Relaxed surfaces of ZrTi3N4 (Pm-3m)

Miller indices refer to the conventional cell with roughly a = 4.4 Å. A slab's termination, or an adsorbate's site, needn't be the most stable one. Unless it was free, the lattice is the bulk crystal's, which may come from another functional.

A (100) slab (8 N, 6 Ti and 2 Zr atoms), relaxed in RPBE with the first 8 atoms held:
16
Lattice="4.3827 0 0 0 4.3827 0 0 0 21.574" pbc="T T F"
N 2.191 0 6.212
N 0 2.191 6.212
Zr 0 0 6.311
Ti 2.191 2.191 6.451
N 0 0 8.441
Ti 2.191 0 8.441
Ti 0 2.191 8.441
N 2.191 2.191 8.441
Zr 0 0 10.621
N 2.191 0 10.648
N 0 2.191 10.648
Ti 2.191 2.191 10.568
Ti 2.191 0 12.679
Ti 0 2.191 12.679
N 2.191 2.191 12.791
N 0 0 12.905

A (100) slab (8 N, 6 Ti and 2 Zr atoms), relaxed in RPBE with the first 8 atoms held:
16
Lattice="4.3827 0 0 0 4.3827 0 0 0 21.574" pbc="T T F"
N 0 0 6.163
N 2.191 2.191 6.265
Ti 2.191 0 6.389
Ti 0 2.191 6.389
Zr 0 0 8.441
N 2.191 0 8.441
N 0 2.191 8.441
Ti 2.191 2.191 8.441
Ti 2.191 0 10.577
Ti 0 2.191 10.577
N 2.191 2.191 10.617
N 0 0 10.677
Ti 2.191 2.191 12.599
Zr 0 0 12.77
N 2.191 0 12.843
N 0 2.191 12.843

A (100) slab with O added as an adsorbate (16 N, 1 O, 12 Ti and 4 Zr atoms), relaxed in RPBE with the first 16 atoms held:
33
Lattice="4.3827 4.3827 0 -4.3827 4.3827 0 0 0 21.574" pbc="T T F"
N 0 0 6.163
N 0 4.383 6.163
N -2.191 2.191 6.265
N 2.191 2.191 6.265
Ti 0 2.191 6.389
Ti -2.191 4.383 6.389
Ti 2.191 4.383 6.389
Ti 0 6.574 6.389
Zr 0 0 8.441
Ti -2.191 2.191 8.441
N 0 2.191 8.441
Ti 2.191 2.191 8.441
N -2.191 4.383 8.441
Zr 0 4.383 8.441
N 2.191 4.383 8.441
N 0 6.574 8.441
N -2.191 2.191 10.638
Ti 0.094 2.191 10.568
N 2.191 2.191 10.63
Ti 2.191 4.288 10.568
Ti -2.191 4.477 10.568
Ti -0.094 6.574 10.568
N 0 0 10.691
N 0 4.383 10.691
Ti -2.191 2.191 12.556
Zr 0 0 12.79
N -0.045 2.191 12.778
N -2.191 4.338 12.778
Zr 0 4.383 12.79
N 2.191 4.428 12.778
N 0.045 6.574 12.778
Ti 2.191 2.191 13.205
O 2.191 2.191 14.863

A (100) slab with O added as an adsorbate (16 N, 1 O, 12 Ti and 4 Zr atoms), relaxed in RPBE with the first 16 atoms held:
33
Lattice="4.3827 4.3827 0 -4.3827 4.3827 0 0 0 21.574" pbc="T T F"
N 0 2.191 6.212
N -2.191 4.383 6.212
N 2.191 4.383 6.212
N 0 6.574 6.212
Zr 0 0 6.311
Zr 0 4.383 6.311
Ti -2.191 2.191 6.451
Ti 2.191 2.191 6.451
N 0 0 8.441
N -2.191 2.191 8.441
Ti 0 2.191 8.441
N 2.191 2.191 8.441
Ti -2.191 4.383 8.441
N 0 4.383 8.441
Ti 2.191 4.383 8.441
Ti 0 6.574 8.441
Zr 0 0.033 10.627
Ti -2.135 2.192 10.591
N 0 2.192 10.604
Ti 2.135 2.192 10.591
Zr 0 4.35 10.627
N -2.191 4.383 10.668
N 2.191 4.383 10.668
N 0 6.575 10.702
Ti -2.192 4.385 12.696
Ti 2.192 4.385 12.696
Ti 0 6.574 12.691
N -2.166 6.575 12.756
N 2.166 6.575 12.756
N 0 4.447 12.875
N 0 8.707 12.876
Ti 0 2.195 13.304
O 0 2.195 14.941

A (100) slab (16 N, 12 Ti and 4 Zr atoms), relaxed in RPBE with the first 16 atoms held:
32
Lattice="4.3827 4.3827 0 -4.3827 4.3827 0 0 0 21.574" pbc="T T F"
N 0 0 6.163
N 0 4.383 6.163
N -2.191 2.191 6.265
N 2.191 2.191 6.265
Ti 0 2.191 6.389
Ti -2.191 4.383 6.389
Ti 2.191 4.383 6.389
Ti 0 6.574 6.389
Zr 0 0 8.441
Ti -2.191 2.191 8.441
N 0 2.191 8.441
Ti 2.191 2.191 8.441
N -2.191 4.383 8.441
Zr 0 4.383 8.441
N 2.191 4.383 8.441
N 0 6.574 8.441
N -2.191 2.191 10.619
Ti 0.001 2.191 10.596
N 2.191 2.191 10.618
Ti -2.191 4.383 10.596
Ti 2.191 4.382 10.596
Ti -0.001 6.574 10.596
N 0 0 10.679
N 0 4.383 10.679
Ti -2.191 2.191 12.612
Ti 2.191 2.191 12.612
Zr 0 0 12.776
Zr 0 4.383 12.776
N 0 2.191 12.852
N -2.191 4.383 12.852
N 2.191 4.383 12.852
N 0 6.574 12.852
